Relaxed crystal structures

BeP2O6 (P21/c), relaxed in r2SCAN:
{"group": "P2_1/c", "cell": {"a": 4.859, "b": 12.878, "c": 7.263, "beta": 113.16}, "sites": [["Be", "4e", 0.1372, 0.0668, 0.2628], ["P", "4e", 0.4668, 0.6499, 0.4199], ["P", "4e", 0.4798, 0.6315, 0.8303], ["O", "4e", 0.2236, 0.5717, 0.3401], ["O", "4e", 0.2398, 0.5522, 0.7675], ["O", "4e", 0.2446, 0.114, 0.4869], ["O", "4e", 0.269, 0.138, 0.1325], ["O", "4e", 0.3228, 0.7377, 0.8508], ["O", "4e", 0.4096, 0.1564, 0.8435]]}
